Relaxed crystal structures

CaTbRuH6 (F-43m), relaxed in HSE06:
{"group": "F-43m", "cell": {"a": 7.127}, "sites": [["Ca", "4a", 0, 0, 0], ["Tb", "4b", 0.5, 0.5, 0.5], ["Ru", "4c", 0.25, 0.25, 0.25], ["H", "24g", 0.0081, 0.25, 0.25]]}

CuMgInTe3 (Cm), relaxed in HSE06:
{"group": "Cm", "cell": {"a": 14.837, "b": 4.477, "c": 6.321, "beta": 115.22}, "sites": [["Cu", "2a", 0, 0, 0], ["Mg", "2a", 0.3389, 0, 0.3252], ["In", "2a", 0.6639, 0, 0.6375], ["Te", "2a", 0.1591, 0, 0.9102], ["Te", "2a", 0.4995, 0, 0.2092], ["Te", "2a", 0.8433, 0, 0.5923]]}

CuMgInTe3 (C2221), relaxed in HSE06:
{"group": "C222_1", "cell": {"a": 19.014, "b": 6.311, "c": 6.319}, "sites": [["Mg", "4a", 0.7503, 0, 0], ["Cu", "4a", 0.4194, 0, 0], ["In", "4a", 0.0813, 0, 0], ["Te", "4b", 0, 0.7237, 0.25], ["Te", "8c", 0.8374, 0.263, 0.2373]]}

CuInTe2 (I-42d), relaxed in HSE06:
{"group": "I-42d", "cell": {"a": 6.249, "c": 12.531}, "sites": [["Cu", "4a", 0, 0, 0], ["In", "4b", 0, 0, 0.5], ["Te", "8d", 0.2222, 0.25, 0.125]]}

CuInTe2 (I-42d), relaxed in HSEsol:
{"group": "I-42d", "cell": {"a": 6.169, "c": 12.373}, "sites": [["Cu", "4a", 0, 0, 0], ["In", "4b", 0, 0, 0.5], ["Te", "8d", 0.22, 0.25, 0.125]]}

Zn2GaO2N (Cmc21), relaxed in HSE06:
{"group": "Cmc2_1", "cell": {"a": 9.638, "b": 5.608, "c": 5.235}, "sites": [["Zn", "8b", 0.1612, 0.171, 0], ["Ga", "4a", 0, 0.3445, 0.4939], ["O", "8b", 0.1598, 0.1733, 0.6108], ["N", "4a", 0, 0.3441, 0.133]]}

Be2Si2AsP3 (C2), relaxed in HSE06:
{"group": "C2", "cell": {"a": 11.496, "b": 5.155, "c": 5.165, "beta": 116.53}, "sites": [["Be", "4c", 0.1281, 0, 0.8701], ["Si", "4c", 0.1269, 0.4866, 0.3826], ["As", "2a", 0, 0.7617, 0], ["P", "2b", 0, 0.2274, 0.5], ["P", "4c", 0.25, 0.2423, 0.2371]]}

MgHg2Se2S (Cmc21), relaxed in HSE06:
{"group": "Cmc2_1", "cell": {"a": 12.761, "b": 7.339, "c": 6.941}, "sites": [["Mg", "4a", 0, 0.1521, 0], ["Hg", "8b", 0.1614, 0.3249, 0.4814], ["Se", "8b", 0.1601, 0.328, 0.8672], ["S", "4a", 0, 0.1521, 0.354]]}

MgCd2Se2S (Cmc21), relaxed in HSE06:
{"group": "Cmc2_1", "cell": {"a": 12.743, "b": 7.328, "c": 6.881}, "sites": [["Mg", "4a", 0, 0.1527, 0], ["Cd", "8b", 0.161, 0.3264, 0.4817], ["Se", "8b", 0.1606, 0.3275, 0.8684], ["S", "4a", 0, 0.1539, 0.3574]]}

Zn2GaO2N (P63mc), relaxed in HSE06:
{"group": "P6_3mc", "cell": {"a": 3.216, "c": 15.699}, "sites": [["Ga", "2b", "1/3", "2/3", 0], ["Zn", "2b", "1/3", "2/3", 0.3389], ["Zn", "2b", "1/3", "2/3", 0.6686], ["O", "2b", "1/3", "2/3", 0.1237], ["O", "2b", "1/3", "2/3", 0.7923], ["N", "2b", "1/3", "2/3", 0.4672]]}
